Relaxed structures from a DFT study of the solute Cu on the (0001) surface of Ru (P63/mmc); unreconstructed, on the vicinal (01-19) surface with terraces 10.5 Å wide on average, between A and B steps in turn, one Cu per 8.1 Å of step

They can include metastable forms, forms that only their symmetry keeps from distorting, and reference structures, such as a clean host or a free molecule. Many lattices were held, and may come from another functional.

A slab (1 Cu and 137 Ru atoms), relaxed in PBEsol with the first 69 atoms held:
138
Lattice="8.0601 0 0 4.0301 21.3647 0 0 0 24.2" pbc="T T F"
Ru 2.687 12.112 5.488
Ru 5.373 12.112 5.488
Ru 8.06 12.112 5.488
Ru 1.343 1.81 5.565
Ru 4.03 1.81 5.565
Ru 6.717 1.81 5.565
Ru 4.03 14.392 5.949
Ru 6.717 14.392 5.949
Ru 9.403 14.392 5.949
Ru 2.687 4.09 6.026
Ru 5.373 4.09 6.026
Ru 8.06 4.09 6.026
Ru 5.373 16.673 6.41
Ru 8.06 16.673 6.41
Ru 10.747 16.673 6.41
Ru 1.343 6.371 6.487
Ru 4.03 6.371 6.487
Ru 6.717 6.371 6.487
Ru 2.687 8.651 6.949
Ru 5.373 8.651 6.949
Ru 8.06 8.651 6.949
Ru 4.03 18.954 6.872
Ru 6.717 18.954 6.872
Ru 9.403 18.954 6.872
Ru 5.373 21.234 7.333
Ru 8.06 21.234 7.333
Ru 10.747 21.234 7.333
Ru 4.03 10.932 7.41
Ru 6.717 10.932 7.41
Ru 9.403 10.932 7.41
Ru 2.687 2.15 7.794
Ru 5.373 2.15 7.794
Ru 8.06 2.15 7.794
Ru 2.687 13.213 7.871
Ru 5.373 13.213 7.871
Ru 8.06 13.213 7.871
Ru 1.343 4.431 8.255
Ru 4.03 4.431 8.255
Ru 6.717 4.431 8.255
Ru 4.03 15.493 8.332
Ru 6.717 15.493 8.332
Ru 9.403 15.493 8.332
Ru 2.687 6.711 8.717
Ru 5.373 6.711 8.717
Ru 8.06 6.711 8.717
Ru 5.373 17.774 8.793
Ru 8.06 17.774 8.793
Ru 10.747 17.774 8.793
Ru 4.03 8.992 9.178
Ru 6.717 8.992 9.178
Ru 9.403 8.992 9.178
Ru 4.03 20.054 9.255
Ru 6.717 20.054 9.255
Ru 9.403 20.054 9.255
Ru 2.687 11.272 9.639
Ru 5.373 11.272 9.639
Ru 8.06 11.272 9.639
Ru 1.343 0.97 9.716
Ru 4.03 0.97 9.716
Ru 6.717 0.97 9.716
Ru 4.03 13.553 10.1
Ru 6.717 13.553 10.1
Ru 9.403 13.553 10.1
Ru 2.687 3.251 10.177
Ru 5.373 3.251 10.177
Ru 8.06 3.251 10.177
Ru 5.373 15.834 10.562
Ru 8.06 15.834 10.562
Ru 10.747 15.834 10.562
Ru 1.343 5.528 10.641
Ru 4.034 5.533 10.629
Ru 6.713 5.533 10.629
Ru 4.03 18.119 11.008
Ru 6.717 18.119 11.008
Ru 9.403 18.123 11.008
Ru 2.688 7.823 11.086
Ru 5.373 7.823 11.098
Ru 8.059 7.823 11.086
Ru 5.373 20.411 11.492
Ru 8.06 20.417 11.501
Ru 10.747 20.417 11.501
Ru 4.03 10.114 11.556
Ru 6.717 10.114 11.556
Ru 9.403 10.112 11.559
Ru 2.685 1.309 11.972
Ru 5.373 1.308 11.97
Ru 8.062 1.309 11.972
Ru 2.687 12.38 12.038
Ru 5.373 12.378 12.04
Ru 8.06 12.38 12.038
Ru 1.343 3.606 12.402
Ru 4.027 3.587 12.421
Ru 6.72 3.587 12.421
Ru 4.031 14.653 12.513
Ru 6.716 14.653 12.513
Ru 9.403 14.653 12.512
Ru 2.678 5.862 12.838
Ru 8.069 5.862 12.838
Ru 5.373 5.864 12.878
Ru 5.373 16.928 12.939
Ru 8.061 16.928 12.943
Ru 10.746 16.928 12.943
Ru 4.027 8.15 13.318
Ru 6.719 8.15 13.318
Ru 9.403 8.129 13.317
Ru 4.033 19.213 13.395
Ru 6.714 19.213 13.395
Ru 9.403 19.203 13.391
Ru 2.685 10.466 13.828
Ru 5.373 10.453 13.821
Ru 8.062 10.466 13.828
Ru 1.343 0.155 13.876
Ru 4.018 0.188 13.894
Ru 6.729 0.188 13.894
Ru 4.029 12.738 14.207
Ru 6.718 12.738 14.207
Ru 9.403 12.74 14.204
Ru 2.703 2.404 14.262
Ru 5.373 2.424 14.279
Ru 8.043 2.404 14.262
Ru 5.373 14.998 14.647
Ru 8.058 14.994 14.649
Ru 10.748 14.994 14.649
Ru 4.079 4.702 14.716
Ru 6.668 4.702 14.716
Cu 1.343 4.69 14.811
Ru 4.029 17.309 15.097
Ru 6.718 17.309 15.097
Ru 9.403 17.309 15.099
Ru 2.707 7.009 15.151
Ru 5.373 7.018 15.152
Ru 8.039 7.009 15.151
Ru 5.373 19.463 15.5
Ru 8.062 19.47 15.491
Ru 10.745 19.47 15.491
Ru 4.019 9.155 15.584
Ru 6.728 9.155 15.584
Ru 9.403 9.152 15.578

A slab (1 Cu and 137 Ru atoms), relaxed in PBEsol with the first 69 atoms held:
138
Lattice="8.0601 0 0 4.0301 21.3647 0 0 0 24.2" pbc="T T F"
Ru 2.687 12.112 5.488
Ru 5.373 12.112 5.488
Ru 8.06 12.112 5.488
Ru 1.343 1.81 5.565
Ru 4.03 1.81 5.565
Ru 6.717 1.81 5.565
Ru 4.03 14.392 5.949
Ru 6.717 14.392 5.949
Ru 9.403 14.392 5.949
Ru 2.687 4.09 6.026
Ru 5.373 4.09 6.026
Ru 8.06 4.09 6.026
Ru 5.373 16.673 6.41
Ru 8.06 16.673 6.41
Ru 10.747 16.673 6.41
Ru 1.343 6.371 6.487
Ru 4.03 6.371 6.487
Ru 6.717 6.371 6.487
Ru 2.687 8.651 6.949
Ru 5.373 8.651 6.949
Ru 8.06 8.651 6.949
Ru 4.03 18.954 6.872
Ru 6.717 18.954 6.872
Ru 9.403 18.954 6.872
Ru 5.373 21.234 7.333
Ru 8.06 21.234 7.333
Ru 10.747 21.234 7.333
Ru 4.03 10.932 7.41
Ru 6.717 10.932 7.41
Ru 9.403 10.932 7.41
Ru 2.687 2.15 7.794
Ru 5.373 2.15 7.794
Ru 8.06 2.15 7.794
Ru 2.687 13.213 7.871
Ru 5.373 13.213 7.871
Ru 8.06 13.213 7.871
Ru 1.343 4.431 8.255
Ru 4.03 4.431 8.255
Ru 6.717 4.431 8.255
Ru 4.03 15.493 8.332
Ru 6.717 15.493 8.332
Ru 9.403 15.493 8.332
Ru 2.687 6.711 8.717
Ru 5.373 6.711 8.717
Ru 8.06 6.711 8.717
Ru 5.373 17.774 8.793
Ru 8.06 17.774 8.793
Ru 10.747 17.774 8.793
Ru 4.03 8.992 9.178
Ru 6.717 8.992 9.178
Ru 9.403 8.992 9.178
Ru 4.03 20.054 9.255
Ru 6.717 20.054 9.255
Ru 9.403 20.054 9.255
Ru 2.687 11.272 9.639
Ru 5.373 11.272 9.639
Ru 8.06 11.272 9.639
Ru 1.343 0.97 9.716
Ru 4.03 0.97 9.716
Ru 6.717 0.97 9.716
Ru 4.03 13.553 10.1
Ru 6.717 13.553 10.1
Ru 9.403 13.553 10.1
Ru 2.687 3.251 10.177
Ru 5.373 3.251 10.177
Ru 8.06 3.251 10.177
Ru 5.373 15.834 10.562
Ru 8.06 15.834 10.562
Ru 10.747 15.834 10.562
Ru 1.343 5.53 10.635
Ru 4.03 5.53 10.635
Ru 6.717 5.534 10.642
Ru 4.03 18.12 11.009
Ru 6.717 18.121 11.011
Ru 9.403 18.12 11.009
Ru 2.687 7.825 11.089
Ru 5.375 7.822 11.087
Ru 8.058 7.822 11.087
Ru 4.028 10.118 11.54
Ru 9.405 10.118 11.54
Ru 5.375 20.415 11.494
Ru 8.059 20.415 11.494
Ru 10.747 20.413 11.494
Ru 6.717 10.116 11.559
Ru 2.687 1.313 11.966
Ru 5.373 1.313 11.967
Ru 8.06 1.313 11.967
Ru 2.687 12.372 12.018
Ru 5.373 12.375 12.04
Ru 8.061 12.375 12.04
Ru 1.341 3.588 12.425
Ru 4.033 3.588 12.425
Ru 6.717 3.583 12.427
Ru 6.717 14.647 12.508
Ru 4.03 14.652 12.513
Ru 9.403 14.652 12.513
Ru 2.687 5.865 12.873
Ru 5.368 5.879 12.879
Ru 8.065 5.879 12.879
Ru 5.375 16.921 12.943
Ru 8.059 16.921 12.943
Ru 10.747 16.932 12.938
Ru 4.035 8.135 13.308
Ru 6.717 8.149 13.326
Ru 9.399 8.135 13.308
Ru 4.031 19.21 13.394
Ru 6.717 19.216 13.398
Ru 9.402 19.21 13.394
Cu 2.687 10.481 13.822
Ru 5.399 10.462 13.837
Ru 8.035 10.462 13.837
Ru 1.344 0.162 13.879
Ru 4.029 0.162 13.879
Ru 6.717 0.155 13.883
Ru 6.717 12.745 14.215
Ru 4.048 12.761 14.212
Ru 9.385 12.761 14.212
Ru 2.687 2.433 14.268
Ru 5.377 2.428 14.272
Ru 8.057 2.428 14.272
Ru 5.358 14.966 14.64
Ru 8.076 14.966 14.64
Ru 10.747 15.01 14.648
Ru 1.344 4.695 14.725
Ru 4.029 4.695 14.725
Ru 6.717 4.69 14.719
Ru 2.687 6.994 15.141
Ru 4.032 17.299 15.094
Ru 6.717 17.328 15.097
Ru 9.401 17.299 15.094
Ru 5.359 7.019 15.17
Ru 8.075 7.019 15.17
Ru 5.37 19.459 15.5
Ru 8.064 19.459 15.5
Ru 10.747 19.464 15.496
Ru 4.049 9.158 15.575
Ru 6.717 9.157 15.603
Ru 9.384 9.158 15.575

A slab (1 Cu and 137 Ru atoms), relaxed in PBEsol with the first 69 atoms held:
138
Lattice="8.0601 0 0 4.0301 21.3647 0 0 0 24.2" pbc="T T F"
Ru 2.687 12.112 5.488
Ru 5.373 12.112 5.488
Ru 8.06 12.112 5.488
Ru 1.343 1.81 5.565
Ru 4.03 1.81 5.565
Ru 6.717 1.81 5.565
Ru 4.03 14.392 5.949
Ru 6.717 14.392 5.949
Ru 9.403 14.392 5.949
Ru 2.687 4.09 6.026
Ru 5.373 4.09 6.026
Ru 8.06 4.09 6.026
Ru 5.373 16.673 6.41
Ru 8.06 16.673 6.41
Ru 10.747 16.673 6.41
Ru 1.343 6.371 6.487
Ru 4.03 6.371 6.487
Ru 6.717 6.371 6.487
Ru 2.687 8.651 6.949
Ru 5.373 8.651 6.949
Ru 8.06 8.651 6.949
Ru 4.03 18.954 6.872
Ru 6.717 18.954 6.872
Ru 9.403 18.954 6.872
Ru 5.373 21.234 7.333
Ru 8.06 21.234 7.333
Ru 10.747 21.234 7.333
Ru 4.03 10.932 7.41
Ru 6.717 10.932 7.41
Ru 9.403 10.932 7.41
Ru 2.687 2.15 7.794
Ru 5.373 2.15 7.794
Ru 8.06 2.15 7.794
Ru 2.687 13.213 7.871
Ru 5.373 13.213 7.871
Ru 8.06 13.213 7.871
Ru 1.343 4.431 8.255
Ru 4.03 4.431 8.255
Ru 6.717 4.431 8.255
Ru 4.03 15.493 8.332
Ru 6.717 15.493 8.332
Ru 9.403 15.493 8.332
Ru 2.687 6.711 8.717
Ru 5.373 6.711 8.717
Ru 8.06 6.711 8.717
Ru 5.373 17.774 8.793
Ru 8.06 17.774 8.793
Ru 10.747 17.774 8.793
Ru 4.03 8.992 9.178
Ru 6.717 8.992 9.178
Ru 9.403 8.992 9.178
Ru 4.03 20.054 9.255
Ru 6.717 20.054 9.255
Ru 9.403 20.054 9.255
Ru 2.687 11.272 9.639
Ru 5.373 11.272 9.639
Ru 8.06 11.272 9.639
Ru 1.343 0.97 9.716
Ru 4.03 0.97 9.716
Ru 6.717 0.97 9.716
Ru 4.03 13.553 10.1
Ru 6.717 13.553 10.1
Ru 9.403 13.553 10.1
Ru 2.687 3.251 10.177
Ru 5.373 3.251 10.177
Ru 8.06 3.251 10.177
Ru 5.373 15.834 10.562
Ru 8.06 15.834 10.562
Ru 10.747 15.834 10.562
Ru 1.343 5.531 10.639
Ru 4.027 5.53 10.635
Ru 6.72 5.53 10.635
Ru 4.03 18.12 11.007
Ru 6.716 18.12 11.007
Ru 9.403 18.12 11.01
Ru 2.683 7.819 11.091
Ru 5.373 7.823 11.097
Ru 8.064 7.819 11.091
Ru 5.373 20.415 11.497
Ru 8.058 20.412 11.495
Ru 10.748 20.412 11.495
Ru 4.038 10.116 11.557
Ru 6.709 10.116 11.557
Ru 9.403 10.118 11.568
Ru 2.685 1.311 11.966
Ru 5.373 1.312 11.964
Ru 8.061 1.311 11.966
Ru 2.688 12.384 12.036
Ru 5.373 12.375 12.048
Ru 8.058 12.384 12.036
Ru 1.343 3.579 12.421
Ru 4.03 3.588 12.43
Ru 6.717 3.588 12.43
Ru 9.403 14.649 12.514
Ru 4.033 14.655 12.512
Ru 6.714 14.655 12.512
Ru 2.688 5.864 12.879
Ru 5.373 5.869 12.868
Ru 8.059 5.864 12.879
Ru 5.373 16.928 12.939
Ru 8.06 16.929 12.942
Ru 10.747 16.929 12.942
Ru 4.02 8.136 13.309
Ru 6.727 8.136 13.309
Ru 9.403 8.168 13.296
Ru 4.03 19.211 13.396
Ru 6.716 19.211 13.396
Ru 9.403 19.209 13.394
Ru 2.678 10.465 13.793
Ru 5.373 10.473 13.833
Ru 8.069 10.465 13.793
Ru 1.343 0.159 13.88
Ru 4.03 0.169 13.883
Ru 6.717 0.169 13.883
Ru 4.03 12.747 14.209
Ru 6.717 12.747 14.209
Ru 9.403 12.73 14.199
Ru 2.692 2.426 14.273
Ru 5.373 2.397 14.265
Ru 8.055 2.426 14.273
Ru 5.373 14.992 14.648
Ru 8.059 14.999 14.649
Ru 10.748 14.999 14.649
Ru 1.343 4.692 14.719
Ru 4.013 4.729 14.726
Ru 6.734 4.729 14.726
Ru 4.028 17.307 15.096
Ru 6.719 17.307 15.096
Ru 9.403 17.308 15.097
Ru 2.697 6.96 15.159
Ru 5.373 7 15.159
Ru 8.049 6.96 15.159
Ru 5.373 19.463 15.499
Ru 8.06 19.464 15.495
Ru 10.747 19.464 15.495
Ru 4.067 9.168 15.562
Ru 6.68 9.168 15.562
Cu 9.403 9.187 15.63

A slab (1 Cu and 138 Ru atoms), relaxed in PBEsol with the first 69 atoms held:
139
Lattice="8.0601 0 0 4.0301 21.3647 0 0 0 24.2" pbc="T T F"
Ru 2.687 12.112 5.488
Ru 5.373 12.112 5.488
Ru 8.06 12.112 5.488
Ru 1.343 1.81 5.565
Ru 4.03 1.81 5.565
Ru 6.717 1.81 5.565
Ru 4.03 14.392 5.949
Ru 6.717 14.392 5.949
Ru 9.403 14.392 5.949
Ru 2.687 4.09 6.026
Ru 5.373 4.09 6.026
Ru 8.06 4.09 6.026
Ru 5.373 16.673 6.41
Ru 8.06 16.673 6.41
Ru 10.747 16.673 6.41
Ru 1.343 6.371 6.487
Ru 4.03 6.371 6.487
Ru 6.717 6.371 6.487
Ru 2.687 8.651 6.949
Ru 5.373 8.651 6.949
Ru 8.06 8.651 6.949
Ru 4.03 18.954 6.872
Ru 6.717 18.954 6.872
Ru 9.403 18.954 6.872
Ru 5.373 21.234 7.333
Ru 8.06 21.234 7.333
Ru 10.747 21.234 7.333
Ru 4.03 10.932 7.41
Ru 6.717 10.932 7.41
Ru 9.403 10.932 7.41
Ru 2.687 2.15 7.794
Ru 5.373 2.15 7.794
Ru 8.06 2.15 7.794
Ru 2.687 13.213 7.871
Ru 5.373 13.213 7.871
Ru 8.06 13.213 7.871
Ru 1.343 4.431 8.255
Ru 4.03 4.431 8.255
Ru 6.717 4.431 8.255
Ru 4.03 15.493 8.332
Ru 6.717 15.493 8.332
Ru 9.403 15.493 8.332
Ru 2.687 6.711 8.717
Ru 5.373 6.711 8.717
Ru 8.06 6.711 8.717
Ru 5.373 17.774 8.793
Ru 8.06 17.774 8.793
Ru 10.747 17.774 8.793
Ru 4.03 8.992 9.178
Ru 6.717 8.992 9.178
Ru 9.403 8.992 9.178
Ru 4.03 20.054 9.255
Ru 6.717 20.054 9.255
Ru 9.403 20.054 9.255
Ru 2.687 11.272 9.639
Ru 5.373 11.272 9.639
Ru 8.06 11.272 9.639
Ru 1.343 0.97 9.716
Ru 4.03 0.97 9.716
Ru 6.717 0.97 9.716
Ru 4.03 13.553 10.1
Ru 6.717 13.553 10.1
Ru 9.403 13.553 10.1
Ru 2.687 3.251 10.177
Ru 5.373 3.251 10.177
Ru 8.06 3.251 10.177
Ru 5.373 15.834 10.562
Ru 8.06 15.834 10.562
Ru 10.747 15.834 10.562
Ru 1.343 5.531 10.638
Ru 4.03 5.531 10.638
Ru 6.717 5.531 10.638
Ru 4.03 18.12 11.008
Ru 6.717 18.121 11.01
Ru 9.403 18.121 11.01
Ru 2.687 7.819 11.094
Ru 5.374 7.819 11.094
Ru 8.06 7.82 11.095
Ru 5.373 20.414 11.495
Ru 8.06 20.417 11.494
Ru 10.747 20.414 11.495
Ru 4.03 10.112 11.565
Ru 6.708 10.11 11.554
Ru 9.412 10.11 11.554
Ru 2.685 1.313 11.967
Ru 5.375 1.313 11.967
Ru 8.06 1.312 11.967
Ru 2.692 12.381 12.032
Ru 5.368 12.381 12.032
Ru 8.06 12.387 12.041
Ru 1.341 3.588 12.428
Ru 4.03 3.587 12.426
Ru 6.719 3.588 12.428
Ru 4.03 14.653 12.511
Ru 6.716 14.656 12.511
Ru 9.404 14.656 12.511
Ru 2.687 5.863 12.878
Ru 5.373 5.863 12.878
Ru 8.06 5.871 12.882
Ru 5.372 16.93 12.943
Ru 8.06 16.929 12.946
Ru 10.748 16.93 12.943
Ru 4.03 8.136 13.322
Ru 6.714 8.144 13.321
Ru 9.407 8.144 13.321
Ru 4.03 19.215 13.396
Ru 6.719 19.212 13.398
Ru 9.401 19.212 13.398
Ru 8.06 10.438 13.76
Ru 2.689 10.466 13.821
Ru 5.371 10.466 13.821
Ru 1.343 0.162 13.882
Ru 4.03 0.163 13.88
Ru 6.717 0.162 13.882
Ru 4.03 12.743 14.207
Ru 6.695 12.755 14.224
Ru 9.425 12.755 14.224
Ru 2.687 2.43 14.271
Ru 5.373 2.43 14.271
Ru 8.06 2.428 14.273
Ru 5.374 14.995 14.648
Ru 10.746 14.995 14.648
Ru 1.34 4.694 14.728
Ru 4.03 4.693 14.726
Ru 6.72 4.694 14.728
Ru 8.06 14.996 14.656
Ru 4.03 17.317 15.1
Ru 6.715 17.309 15.098
Ru 9.405 17.309 15.098
Ru 2.686 7.008 15.164
Ru 5.374 7.008 15.164
Ru 8.06 7.025 15.169
Ru 5.375 19.467 15.499
Ru 8.06 19.464 15.501
Ru 10.745 19.467 15.499
Ru 4.03 9.169 15.581
Ru 6.711 9.189 15.598
Ru 9.409 9.189 15.598
Cu 8.06 11.455 16.003

A slab (1 Cu and 137 Ru atoms), relaxed in PBEsol with the first 69 atoms held:
138
Lattice="8.0601 0 0 4.0301 21.3647 0 0 0 24.2" pbc="T T F"
Ru 2.687 12.112 5.488
Ru 5.373 12.112 5.488
Ru 8.06 12.112 5.488
Ru 1.343 1.81 5.565
Ru 4.03 1.81 5.565
Ru 6.717 1.81 5.565
Ru 4.03 14.392 5.949
Ru 6.717 14.392 5.949
Ru 9.403 14.392 5.949
Ru 2.687 4.09 6.026
Ru 5.373 4.09 6.026
Ru 8.06 4.09 6.026
Ru 5.373 16.673 6.41
Ru 8.06 16.673 6.41
Ru 10.747 16.673 6.41
Ru 1.343 6.371 6.487
Ru 4.03 6.371 6.487
Ru 6.717 6.371 6.487
Ru 2.687 8.651 6.949
Ru 5.373 8.651 6.949
Ru 8.06 8.651 6.949
Ru 4.03 18.954 6.872
Ru 6.717 18.954 6.872
Ru 9.403 18.954 6.872
Ru 5.373 21.234 7.333
Ru 8.06 21.234 7.333
Ru 10.747 21.234 7.333
Ru 4.03 10.932 7.41
Ru 6.717 10.932 7.41
Ru 9.403 10.932 7.41
Ru 2.687 2.15 7.794
Ru 5.373 2.15 7.794
Ru 8.06 2.15 7.794
Ru 2.687 13.213 7.871
Ru 5.373 13.213 7.871
Ru 8.06 13.213 7.871
Ru 1.343 4.431 8.255
Ru 4.03 4.431 8.255
Ru 6.717 4.431 8.255
Ru 4.03 15.493 8.332
Ru 6.717 15.493 8.332
Ru 9.403 15.493 8.332
Ru 2.687 6.711 8.717
Ru 5.373 6.711 8.717
Ru 8.06 6.711 8.717
Ru 5.373 17.774 8.793
Ru 8.06 17.774 8.793
Ru 10.747 17.774 8.793
Ru 4.03 8.992 9.178
Ru 6.717 8.992 9.178
Ru 9.403 8.992 9.178
Ru 4.03 20.054 9.255
Ru 6.717 20.054 9.255
Ru 9.403 20.054 9.255
Ru 2.687 11.272 9.639
Ru 5.373 11.272 9.639
Ru 8.06 11.272 9.639
Ru 1.343 0.97 9.716
Ru 4.03 0.97 9.716
Ru 6.717 0.97 9.716
Ru 4.03 13.553 10.1
Ru 6.717 13.553 10.1
Ru 9.403 13.553 10.1
Ru 2.687 3.251 10.177
Ru 5.373 3.251 10.177
Ru 8.06 3.251 10.177
Ru 5.373 15.834 10.562
Ru 8.06 15.834 10.562
Ru 10.747 15.834 10.562
Ru 1.343 5.525 10.637
Ru 4.031 5.532 10.636
Ru 6.716 5.532 10.636
Ru 4.031 18.12 11.008
Ru 6.716 18.12 11.008
Ru 9.403 18.117 11.007
Ru 2.685 7.822 11.093
Ru 5.373 7.822 11.093
Ru 8.062 7.822 11.093
Ru 5.373 20.416 11.462
Ru 8.055 20.414 11.496
Ru 10.752 20.414 11.496
Ru 4.029 10.114 11.559
Ru 6.717 10.114 11.559
Ru 9.403 10.117 11.558
Ru 2.68 1.303 11.941
Ru 8.067 1.303 11.941
Ru 5.373 1.309 11.965
Ru 2.686 12.381 12.038
Ru 5.373 12.382 12.034
Ru 8.061 12.381 12.038
Ru 1.343 3.584 12.43
Ru 4.027 3.588 12.423
Ru 6.72 3.588 12.423
Ru 4.03 14.655 12.512
Ru 6.716 14.655 12.512
Ru 9.403 14.653 12.514
Ru 2.684 5.864 12.872
Ru 5.373 5.863 12.877
Ru 8.063 5.864 12.872
Ru 5.373 16.931 12.944
Ru 8.06 16.938 12.943
Ru 10.747 16.938 12.943
Ru 4.032 8.139 13.32
Ru 6.715 8.139 13.32
Ru 9.403 8.14 13.323
Ru 4.037 19.221 13.402
Ru 6.71 19.221 13.402
Ru 9.403 19.212 13.385
Ru 2.684 10.466 13.825
Ru 5.373 10.466 13.824
Ru 8.063 10.466 13.825
Cu 1.343 0.153 13.935
Ru 4.046 0.169 13.883
Ru 6.701 0.169 13.883
Ru 4.031 12.741 14.204
Ru 6.716 12.741 14.204
Ru 9.403 12.738 14.208
Ru 2.717 2.449 14.27
Ru 5.373 2.434 14.266
Ru 8.029 2.449 14.27
Ru 5.373 14.985 14.644
Ru 8.06 14.999 14.646
Ru 10.747 14.999 14.646
Ru 1.343 4.696 14.731
Ru 4.015 4.663 14.716
Ru 6.732 4.663 14.716
Ru 4.032 17.309 15.096
Ru 6.714 17.309 15.096
Ru 9.403 17.32 15.102
Ru 2.687 7.004 15.159
Ru 5.373 7.027 15.164
Ru 8.06 7.004 15.159
Ru 5.373 19.407 15.523
Ru 8.066 19.461 15.491
Ru 10.741 19.461 15.491
Ru 4.028 9.164 15.583
Ru 6.719 9.164 15.583
Ru 9.403 9.168 15.582

A slab (1 Cu and 137 Ru atoms), relaxed in PBEsol with the first 69 atoms held:
138
Lattice="8.0601 0 0 4.0301 21.3647 0 0 0 24.2" pbc="T T F"
Ru 2.687 12.112 5.488
Ru 5.373 12.112 5.488
Ru 8.06 12.112 5.488
Ru 1.343 1.81 5.565
Ru 4.03 1.81 5.565
Ru 6.717 1.81 5.565
Ru 4.03 14.392 5.949
Ru 6.717 14.392 5.949
Ru 9.403 14.392 5.949
Ru 2.687 4.09 6.026
Ru 5.373 4.09 6.026
Ru 8.06 4.09 6.026
Ru 5.373 16.673 6.41
Ru 8.06 16.673 6.41
Ru 10.747 16.673 6.41
Ru 1.343 6.371 6.487
Ru 4.03 6.371 6.487
Ru 6.717 6.371 6.487
Ru 2.687 8.651 6.949
Ru 5.373 8.651 6.949
Ru 8.06 8.651 6.949
Ru 4.03 18.954 6.872
Ru 6.717 18.954 6.872
Ru 9.403 18.954 6.872
Ru 5.373 21.234 7.333
Ru 8.06 21.234 7.333
Ru 10.747 21.234 7.333
Ru 4.03 10.932 7.41
Ru 6.717 10.932 7.41
Ru 9.403 10.932 7.41
Ru 2.687 2.15 7.794
Ru 5.373 2.15 7.794
Ru 8.06 2.15 7.794
Ru 2.687 13.213 7.871
Ru 5.373 13.213 7.871
Ru 8.06 13.213 7.871
Ru 1.343 4.431 8.255
Ru 4.03 4.431 8.255
Ru 6.717 4.431 8.255
Ru 4.03 15.493 8.332
Ru 6.717 15.493 8.332
Ru 9.403 15.493 8.332
Ru 2.687 6.711 8.717
Ru 5.373 6.711 8.717
Ru 8.06 6.711 8.717
Ru 5.373 17.774 8.793
Ru 8.06 17.774 8.793
Ru 10.747 17.774 8.793
Ru 4.03 8.992 9.178
Ru 6.717 8.992 9.178
Ru 9.403 8.992 9.178
Ru 4.03 20.054 9.255
Ru 6.717 20.054 9.255
Ru 9.403 20.054 9.255
Ru 2.687 11.272 9.639
Ru 5.373 11.272 9.639
Ru 8.06 11.272 9.639
Ru 1.343 0.97 9.716
Ru 4.03 0.97 9.716
Ru 6.717 0.97 9.716
Ru 4.03 13.553 10.1
Ru 6.717 13.553 10.1
Ru 9.403 13.553 10.1
Ru 2.687 3.251 10.177
Ru 5.373 3.251 10.177
Ru 8.06 3.251 10.177
Ru 5.373 15.834 10.562
Ru 8.06 15.834 10.562
Ru 10.747 15.834 10.562
Ru 1.343 5.532 10.637
Ru 4.03 5.532 10.637
Ru 6.717 5.53 10.637
Ru 4.027 18.121 11.004
Ru 6.717 18.117 11.015
Ru 9.407 18.121 11.004
Ru 2.687 7.821 11.093
Ru 5.373 7.823 11.092
Ru 8.06 7.823 11.092
Ru 5.376 20.415 11.488
Ru 8.057 20.415 11.488
Ru 10.747 20.412 11.504
Ru 4.029 10.114 11.559
Ru 6.717 10.114 11.557
Ru 9.404 10.114 11.559
Ru 2.687 1.306 11.969
Ru 5.371 1.316 11.968
Ru 8.062 1.316 11.968
Ru 2.687 12.381 12.037
Ru 5.373 12.38 12.039
Ru 8.061 12.38 12.039
Ru 1.342 3.587 12.425
Ru 4.031 3.587 12.425
Ru 6.717 3.586 12.429
Ru 4.031 14.653 12.51
Ru 6.717 14.656 12.513
Ru 9.403 14.653 12.51
Ru 2.687 5.865 12.874
Ru 5.374 5.865 12.875
Ru 8.059 5.865 12.875
Ru 5.368 16.922 12.941
Ru 8.065 16.922 12.941
Ru 10.747 16.934 12.944
Ru 4.03 8.138 13.32
Ru 6.717 8.139 13.319
Ru 9.403 8.138 13.32
Ru 4.02 19.234 13.378
Ru 6.717 19.217 13.38
Ru 9.414 19.234 13.378
Ru 2.687 10.464 13.82
Ru 5.371 10.471 13.826
Ru 8.062 10.471 13.826
Ru 1.343 0.159 13.877
Ru 4.031 0.159 13.877
Ru 6.717 0.157 13.853
Ru 4.028 12.737 14.204
Ru 6.717 12.707 14.199
Ru 9.406 12.737 14.204
Ru 2.687 2.434 14.27
Ru 5.367 2.434 14.274
Ru 8.066 2.434 14.274
Ru 1.342 4.693 14.725
Ru 4.031 4.693 14.725
Ru 6.717 4.69 14.728
Ru 5.361 15.028 14.65
Ru 8.073 15.028 14.65
Ru 10.747 14.999 14.655
Ru 4.066 17.262 15.085
Ru 6.717 17.313 15.081
Ru 9.368 17.262 15.085
Ru 2.687 7.012 15.162
Ru 5.372 7.013 15.161
Ru 8.061 7.013 15.161
Cu 10.747 19.447 15.543
Ru 5.395 19.46 15.487
Ru 8.039 19.46 15.487
Ru 4.031 9.17 15.581
Ru 6.717 9.172 15.581
Ru 9.402 9.17 15.581
